Relaxed structures from a DFT study of gaseous CuCp(PMe3); name: (cyclopentadienyl)(trimethylphosphine)copper

They can include metastable forms and fragments. An ion may have rearranged or come apart. Learned potentials proposed many of the starting structures.

The neutral form of CuCp(PMe3) (8 C, 1 Cu, 14 H and 1 P atoms, singlet), relaxed in ωB97X-D3(BJ):
24
pbc="F F F"
Cu -0.417 0.11 0.71
C -2.122 1.103 1.732
C -2.275 -0.309 1.857
C -1.161 -0.809 2.593
C -0.32 0.294 2.923
C -0.914 1.476 2.391
H -2.821 1.783 1.243
H -3.111 -0.899 1.48
H -0.995 -1.848 2.878
H 0.601 0.246 3.505
H -0.527 2.49 2.494
C 1.961 -1.444 -1.085
P 0.659 -0.17 -1.114
C -0.337 -0.665 -2.557
C 1.556 1.287 -1.743
H 2.469 -1.53 -2.058
H 1.513 -2.413 -0.821
H 2.699 -1.19 -0.31
H -0.849 -1.612 -2.335
H -1.104 0.099 -2.747
H 0.285 -0.79 -3.457
H 2.283 1.619 -0.987
H 2.083 1.065 -2.684
H 0.842 2.107 -1.91

The cation of CuCp(PMe3) (8 C, 1 Cu, 14 H and 1 P atoms, charge +1, doublet), relaxed in ωB97X-D3(BJ):
24
pbc="F F F"
Cu -0.816 0.43 0.375
C -2.266 1.335 1.743
C -2.27 -0.093 2.013
C -1.004 -0.435 2.467
C -0.189 0.793 2.508
C -0.987 1.869 2.083
H -3.12 1.911 1.381
H -3.121 -0.761 1.883
H -0.663 -1.426 2.77
H 0.848 0.849 2.843
H -0.69 2.916 2.026
C 1.597 -1.703 -0.593
P 0.604 -0.304 -1.175
C -0.195 -0.89 -2.692
C 1.806 0.935 -1.721
H 2.288 -2.039 -1.38
H 0.936 -2.536 -0.313
H 2.178 -1.404 0.292
H -0.889 -1.71 -2.455
H -0.764 -0.072 -3.155
H 0.56 -1.252 -3.406
H 2.389 1.293 -0.861
H 2.491 0.504 -2.467
H 1.28 1.791 -2.167
